Relaxed structures: Fm-3m PrH2(111) on Fm-3m YSe(100)

6 cells of PrH2(111) on 5 of YSe(100), with [10-1] along [011]; the film is strained by +3.6% and −0.3% in the plane and −0.5% along its normal. The learned potential PET-MAD placed the film on the substrate, for up to three pairs of terminations. DFT then relaxed up to 6 Å on each side of the interface, with the rest of the substrate held and the rest of the film rigid, and the same atoms of each slab alone.

The interface (48 H, 24 Pr, 25 Se and 25 Y atoms), relaxed in r2SCAN+rVV10:
122
Lattice="4.0599 0 0 0 20.2994 0 0 0 38.4" pbc="T T F"
Se 2.03 2.028 6.539
Se 2.03 6.088 6.539
Se 2.03 10.147 6.539
Se 2.03 14.207 6.539
Se 2.03 18.267 6.539
Y 0 4.057 6.936
Y 0 8.117 6.936
Y 0 12.177 6.936
Y 0 16.236 6.936
Y 0 20.296 6.936
Y 2.03 2.024 9.513
Y 2.03 6.083 9.513
Y 2.03 10.143 9.513
Y 2.03 14.203 9.513
Y 2.03 18.263 9.513
Se 4.059 4.055 9.659
Se 4.059 8.115 9.659
Se 4.059 12.175 9.659
Se 4.059 16.235 9.659
Se 4.059 20.295 9.659
Y 0 0 12.451
Se 2.03 2.03 12.451
Y 0 4.06 12.451
Se 2.03 6.09 12.451
Y 0 8.12 12.451
Se 2.03 10.15 12.451
Y 0 12.18 12.451
Se 2.03 14.21 12.451
Y 0 16.239 12.451
Se 2.03 18.269 12.451
Se 4.048 12.173 15.213
Se 0.012 0.022 15.29
Se 0.002 4.052 15.262
Se 4.045 8.077 15.262
Se 0.008 16.232 15.256
Y 2.012 10.127 15.355
Y 2.047 18.286 15.419
Y 2.028 14.193 15.538
Y 2.05 2.044 15.609
Y 2.018 6.058 15.656
Y 4.025 12.184 17.994
Y 4.002 4.111 18.096
Y 3.983 8.244 18.065
Y 4.054 16.126 18.064
Y 0.208 20.157 18.113
Se 1.966 10.211 18.185
Se 2.118 18.128 18.267
Se 2.014 14.145 18.545
Se 2.128 1.968 18.627
Se 1.949 6.2 18.682
H 0.212 12.006 20.076
H 3.8 4.215 20.191
H 3.829 8.934 20.247
H 3.752 16.171 20.313
H 0.959 19.784 20.317
Pr 1.569 10.36 21.205
Pr 1.55 17.373 21.249
Pr 1.692 3.719 21.339
Pr 3.73 6.864 21.342
Pr 3.696 13.896 21.26
Pr 3.169 0.375 21.398
H 1.688 5.897 21.931
H 1.63 15.028 21.945
H 1.189 1.506 22.04
H 1.658 8.148 21.975
H 3.611 11.492 22.034
H 3.546 18.413 21.996
H 3.715 4.603 22.23
H 1.584 10.419 23.602
H 3.626 13.829 23.606
H 1.559 17.213 23.622
H 3.488 0.29 23.694
H 1.566 3.673 23.694
H 3.638 7.009 23.668
Pr 1.465 1.387 24.443
Pr 1.598 8.173 24.44
Pr 3.605 11.523 24.37
Pr 1.588 14.929 24.399
Pr 3.592 18.302 24.415
Pr 3.576 4.715 24.528
H 1.561 5.867 25.226
H 3.622 9.249 25.223
H 1.578 12.634 25.217
H 3.609 16.009 25.218
H 1.544 19.394 25.245
H 3.52 2.451 25.254
H 1.561 1.366 26.795
H 3.591 4.75 26.795
H 1.561 8.133 26.795
H 3.591 11.516 26.795
H 1.561 14.899 26.795
H 3.591 18.282 26.795
Pr 3.587 2.462 27.63
Pr 1.558 5.845 27.63
Pr 3.587 9.228 27.63
Pr 1.558 12.611 27.63
Pr 3.587 15.995 27.63
Pr 1.558 19.378 27.63
H 3.59 0.181 28.478
H 1.56 3.564 28.478
H 3.59 6.948 28.478
H 1.56 10.331 28.478
H 3.59 13.714 28.478
H 1.56 17.097 28.478
H 3.589 2.451 30.09
H 1.559 5.835 30.09
H 3.589 9.218 30.09
H 1.559 12.601 30.09
H 3.589 15.984 30.09
H 1.559 19.368 30.09
Pr 3.591 0.171 30.824
Pr 1.561 3.554 30.824
Pr 3.591 6.937 30.824
Pr 1.561 10.32 30.824
Pr 3.591 13.703 30.824
Pr 1.561 17.087 30.824
H 1.56 1.275 31.721
H 3.59 4.659 31.721
H 1.56 8.042 31.721
H 3.59 11.425 31.721
H 1.56 14.808 31.721
H 3.59 18.192 31.721

The strained slab of Fm-3m PrH2(111) alone (48 H and 24 Pr atoms), relaxed in r2SCAN+rVV10:
72
Lattice="4.0599 0 0 0 20.2994 0 0 0 25.6" pbc="T T F"
H 3.603 2.56 7.224
H 1.573 5.943 7.224
H 3.603 9.326 7.224
H 1.573 12.709 7.224
H 3.603 16.093 7.224
H 1.573 19.476 7.224
Pr 3.603 0.284 8.142
Pr 1.573 3.667 8.142
Pr 3.603 7.05 8.142
Pr 1.573 10.434 8.142
Pr 3.604 13.817 8.142
Pr 1.574 17.2 8.142
H 1.573 1.384 8.802
H 3.603 4.767 8.802
H 1.573 8.15 8.802
H 3.603 11.534 8.802
H 1.573 14.917 8.802
H 3.603 18.3 8.802
H 3.605 0.271 10.44
H 1.575 3.654 10.44
H 3.605 7.037 10.44
H 1.575 10.421 10.44
H 3.605 13.804 10.44
H 1.575 17.187 10.44
Pr 1.576 1.372 11.23
Pr 3.606 4.755 11.23
Pr 1.576 8.138 11.23
Pr 3.606 11.521 11.23
Pr 1.576 14.905 11.23
Pr 3.606 18.288 11.23
H 3.606 2.465 12.041
H 1.576 5.848 12.041
H 3.606 9.231 12.041
H 1.576 12.614 12.041
H 3.606 15.998 12.041
H 1.576 19.381 12.041
H 1.581 1.362 13.603
H 3.611 4.746 13.603
H 1.581 8.129 13.603
H 3.611 11.512 13.603
H 1.581 14.895 13.603
H 3.611 18.279 13.603
Pr 3.607 2.458 14.438
Pr 1.578 5.841 14.438
Pr 3.607 9.225 14.438
Pr 1.578 12.608 14.438
Pr 3.607 15.991 14.438
Pr 1.578 19.374 14.438
H 3.61 0.177 15.285
H 1.58 3.561 15.285
H 3.61 6.944 15.285
H 1.58 10.327 15.285
H 3.61 13.71 15.285
H 1.58 17.094 15.285
H 3.609 2.448 16.898
H 1.579 5.831 16.898
H 3.609 9.214 16.898
H 1.579 12.597 16.898
H 3.609 15.981 16.898
H 1.579 19.364 16.898
Pr 3.611 0.167 17.632
Pr 1.581 3.55 17.632
Pr 3.611 6.933 17.632
Pr 1.581 10.317 17.632
Pr 3.611 13.7 17.632
Pr 1.581 17.083 17.632
H 1.581 1.272 18.528
H 3.61 4.655 18.528
H 1.581 8.038 18.528
H 3.61 11.421 18.528
H 1.581 14.805 18.528
H 3.61 18.188 18.528
